Relaxed structures: In0.875Ga0.125As/In0.8125Al0.0625Ga0.125As on GaSb(001)

Each layer is strained to the substrate's lattice, and an alloy is one quasirandom cell.

A superlattice of the two layers (Al2As48Ga6In40), relaxed in r2SCAN:
96
Lattice="8.6394 0 0 0 8.6394 0 0 0 35.4966" pbc="T T T"
In 8.628 0.031 0.649
In 4.332 0.028 0.708
Ga 4.334 4.3 0.722
In 8.629 4.297 0.7
As 2.255 4.285 2.114
As 6.387 4.316 2.133
As 2.145 0.037 2.176
As 6.496 0.007 2.195
In 2.174 6.466 3.625
In 2.176 2.176 3.723
In 6.467 2.177 3.685
In 6.468 6.466 3.665
As 0.009 6.47 5.148
As 4.342 2.157 5.238
As 8.62 2.167 5.214
As 4.312 6.483 5.17
In 4.342 4.348 6.71
In 8.617 4.346 6.703
In 4.34 8.612 6.718
In 8.615 8.611 6.712
As 2.166 0 8.197
As 2.157 4.321 8.174
As 6.483 4.419 8.263
As 6.467 8.532 8.287
In 2.178 2.173 9.69
In 6.467 2.169 9.692
In 2.173 6.467 9.687
Ga 6.463 6.459 9.691
As 4.416 6.389 11.134
As 8.539 6.491 11.07
As 0.004 2.142 11.169
As 4.322 2.251 11.229
Ga 4.342 4.344 12.581
In 8.623 4.345 12.599
In 4.34 8.613 12.61
In 8.619 8.608 12.657
As 6.374 4.327 14.012
As 2.269 4.359 13.978
As 2.185 8.606 14.126
As 6.454 8.633 14.164
In 2.211 2.21 15.532
In 6.431 2.21 15.586
In 2.214 6.432 15.628
In 6.431 6.429 15.605
As 0.015 2.187 17
As 8.627 6.455 17.06
As 4.306 2.268 17.151
As 4.34 6.368 17.212
In 8.621 0.023 18.516
In 4.335 0.019 18.575
Ga 4.335 4.294 18.596
In 8.625 4.298 18.567
As 6.389 4.216 20.029
As 2.252 4.327 19.962
As 2.143 8.626 20.021
As 6.493 0.104 20.09
In 2.17 2.171 21.475
Al 6.464 2.171 21.468
In 2.174 6.462 21.521
In 6.467 6.466 21.47
As 4.423 2.156 22.882
As 8.532 2.172 22.86
As 4.345 6.483 23.018
As 8.615 6.475 22.995
In 4.359 0.045 24.466
In 8.594 0.047 24.46
In 4.362 4.276 24.457
In 8.596 4.279 24.451
As 2.165 0.008 25.928
As 2.156 4.31 25.903
As 6.482 4.222 26.026
As 6.466 0.105 26.051
In 2.172 2.172 27.427
Ga 6.464 2.179 27.438
In 2.179 6.464 27.437
In 6.467 6.47 27.443
As 8.538 2.149 28.806
As 4.417 2.247 28.869
As 8.632 6.497 28.925
As 4.335 6.382 28.988
Ga 4.367 4.275 30.33
In 8.601 4.283 30.345
In 4.36 0.033 30.353
In 8.59 0.044 30.402
As 2.269 4.29 31.674
As 2.179 0.017 31.821
As 6.377 4.22 31.815
As 6.447 0.101 31.962
In 2.212 6.426 33.235
In 2.206 2.204 33.279
Al 6.433 2.206 33.289
In 6.435 6.435 33.294
As 8.541 2.192 34.613
As 0.02 6.459 34.701
As 4.418 2.27 34.761
As 4.306 6.376 34.848
